Relaxed structures: AuBi3O6

In AuBi3O6, every Bi atom was replaced by As or Sb. Each began in the structure of AuBi3O6, and the atoms and the lattice relaxed within its symmetry.

AuBi3O6 (P2/m), relaxed in PBEsol (VASP):
{"group": "P2/m", "cell": {"a": 3.941, "b": 5.651, "c": 6.957, "beta": 100.24}, "sites": [["Au", "1c", 0, 0, 0.5], ["Bi", "1a", 0, 0, 0], ["Bi", "2n", 0.3941, 0.5, 0.7366], ["O", "2j", 0.5, 0.2665, 0], ["O", "4o", 0.0771, 0.2427, 0.3038]]}

AuBi3O6 (P2/m), relaxed in TM (VASP):
{"group": "P2/m", "cell": {"a": 3.968, "b": 5.686, "c": 6.892, "beta": 102.89}, "sites": [["Au", "1c", 0, 0, 0.5], ["Bi", "1a", 0, 0, 0], ["Bi", "2n", 0.3743, 0.5, 0.7312], ["O", "2j", 0.5, 0.2643, 0], ["O", "4o", 0.104, 0.245, 0.3106]]}

AuBi3O6 (P2/m), relaxed in WC (SIESTA):
{"group": "P2/m", "cell": {"a": 3.979, "b": 5.702, "c": 6.94, "beta": 102.02}, "sites": [["Au", "1c", 0, 0, 0.5], ["Bi", "1a", 0, 0, 0], ["Bi", "2n", 0.3812, 0.5, 0.7307], ["O", "2j", 0.5, 0.2624, 0], ["O", "4o", 0.0984, 0.2452, 0.3096]]}

AuAs3O6 (P2/m), unstable to distortion according to a learned potential, relaxed in r2SCAN (VASP):
{"group": "P2/m", "cell": {"a": 4.045, "b": 5.18, "c": 6.517, "beta": 100.12}, "sites": [["As", "1a", 0, 0, 0], ["As", "2n", 0.3509, 0.5, 0.7636], ["Au", "1c", 0, 0, 0.5], ["O", "2j", 0.5, 0.2719, 0], ["O", "4o", 0.0189, 0.2533, 0.2711]]}

AuAs3O6 (P2/m), unstable to distortion according to a learned potential, relaxed in TM (VASP):
{"group": "P2/m", "cell": {"a": 3.95, "b": 5.206, "c": 6.521, "beta": 102.55}, "sites": [["As", "1a", 0, 0, 0], ["As", "2n", 0.3332, 0.5, 0.7582], ["Au", "1c", 0, 0, 0.5], ["O", "2j", 0.5, 0.2699, 0], ["O", "4o", 0.0531, 0.2534, 0.2775]]}

AuSb3O6 (P2/m), unstable to distortion according to a learned potential, relaxed in r2SCAN (VASP):
{"group": "P2/m", "cell": {"a": 4.125, "b": 5.472, "c": 6.828, "beta": 99.41}, "sites": [["Au", "1c", 0, 0, 0.5], ["O", "2j", 0.5, 0.2714, 0], ["O", "4o", 0.019, 0.2467, 0.2849], ["Sb", "1a", 0, 0, 0], ["Sb", "2n", 0.3755, 0.5, 0.7482]]}

AuSb3O6 (P2/m), unstable to distortion according to a learned potential, relaxed in TM (VASP):
{"group": "P2/m", "cell": {"a": 4.033, "b": 5.501, "c": 6.783, "beta": 101.22}, "sites": [["Au", "1c", 0, 0, 0.5], ["O", "2j", 0.5, 0.2709, 0], ["O", "4o", 0.0512, 0.2481, 0.2896], ["Sb", "1a", 0, 0, 0], ["Sb", "2n", 0.3636, 0.5, 0.7428]]}

AuSb3O6 (P2/m), unstable to distortion according to a learned potential, relaxed in WC (SIESTA):
{"group": "P2/m", "cell": {"a": 3.948, "b": 5.572, "c": 6.845, "beta": 99.9}, "sites": [["Au", "1c", 0, 0, 0.5], ["O", "2j", 0.5, 0.2694, 0], ["O", "4o", 0.0617, 0.247, 0.2935], ["Sb", "1a", 0, 0, 0], ["Sb", "2n", 0.3825, 0.5, 0.7393]]}

AuSb3O6 (P2/m), held on the lattice of AuBi3O6, relaxed in PBEsol (VASP):
{"group": "P2/m", "cell": {"a": 3.941, "b": 5.651, "c": 6.957, "beta": 100.24}, "sites": [["Au", "1c", 0, 0, 0.5], ["O", "2j", 0.5, 0.2766, 0], ["O", "4o", 0.0346, 0.2394, 0.2906], ["Sb", "1a", 0, 0, 0], ["Sb", "2n", 0.3748, 0.5, 0.747]]}

AuSb3O6 (P2/m), held on the lattice of AuBi3O6, relaxed in r2SCAN (VASP):
{"group": "P2/m", "cell": {"a": 3.971, "b": 5.67, "c": 6.989, "beta": 100.24}, "sites": [["Au", "1c", 0, 0, 0.5], ["O", "2j", 0.5, 0.2789, 0], ["O", "4o", 0.025, 0.2386, 0.288], ["Sb", "1a", 0, 0, 0], ["Sb", "2n", 0.3705, 0.5, 0.7497]]}

AuSb3O6 (P2/m), held on the lattice of AuBi3O6, relaxed in TM (VASP):
{"group": "P2/m", "cell": {"a": 3.968, "b": 5.686, "c": 6.892, "beta": 102.9}, "sites": [["Au", "1c", 0, 0, 0.5], ["O", "2j", 0.5, 0.2771, 0], ["O", "4o", 0.0581, 0.2412, 0.293], ["Sb", "1a", 0, 0, 0], ["Sb", "2n", 0.3516, 0.5, 0.7439]]}
